Relaxed structures from a DFT study of one Sn atom on free-standing pristine monolayer GaSe

They can include metastable forms and reference structures, such as a clean host or a free molecule. Learned potentials proposed many of the starting structures, and made any amorphous part.

A slab (Ga32Se32Sn), relaxed in r2SCAN+rVV10:
65
Lattice="15.0029 0 0 -7.5014 12.9929 0 0 0 19" pbc="T T F"
Se 0.005 4.515 6.98
Se 1.743 7.531 6.989
Se 1.911 1.142 7.147
Se 5.667 1.097 7.124
Se 13.153 1.265 7.085
Se 7.524 4.329 7.139
Se 3.754 4.356 7.118
Se -1.927 7.627 7.127
Se 9.36 7.602 7.11
Se -3.679 10.831 7.064
Se 0.031 10.853 7.149
Se 9.424 1.069 7.17
Se 11.235 4.368 7.152
Se 5.6 7.551 7.166
Se 3.764 10.774 7.233
Se 7.531 10.831 7.234
Ga 0.054 2.443 8.201
Ga 3.561 8.523 8.215
Ga 3.802 2.201 8.274
Ga 7.539 2.166 8.298
Ga 11.27 2.209 8.316
Ga 5.636 5.388 8.294
Ga -1.875 5.464 8.265
Ga 1.859 5.451 8.255
Ga 9.371 5.458 8.3
Ga -3.791 8.698 8.29
Ga -0.026 8.672 8.267
Ga -5.475 11.925 8.289
Ga -1.85 11.923 8.284
Ga 1.918 11.891 8.335
Ga 7.49 8.606 8.371
Sn 6.753 12.776 8.958
Ga 5.378 10.298 9.108
Ga 3.787 2.198 10.7
Ga 7.514 2.178 10.73
Ga 0.027 2.254 10.668
Ga -1.859 5.441 10.704
Ga 1.855 5.443 10.702
Ga 5.634 5.398 10.723
Ga 9.374 5.456 10.734
Ga 3.739 8.61 10.681
Ga -3.779 8.696 10.731
Ga 0.003 8.662 10.705
Ga -5.598 11.949 10.727
Ga -1.892 11.922 10.719
Ga 11.249 2.2 10.75
Ga 7.492 8.649 10.791
Ga 1.841 11.927 10.761
Ga 5.543 11.891 11.161
Se 1.882 1.142 11.826
Se 5.635 1.097 11.882
Se 9.384 1.102 11.91
Se 7.512 4.338 11.893
Se 0.002 4.395 11.901
Se 3.736 4.351 11.862
Se 11.259 4.374 11.87
Se -1.887 7.606 11.85
Se 1.837 7.566 11.897
Se 5.596 7.555 11.889
Se 9.405 7.582 11.944
Se -3.736 10.846 11.914
Se -0.032 10.826 11.88
Se 13.147 1.227 11.979
Se 3.604 10.737 12.02
Se 7.583 10.814 11.995
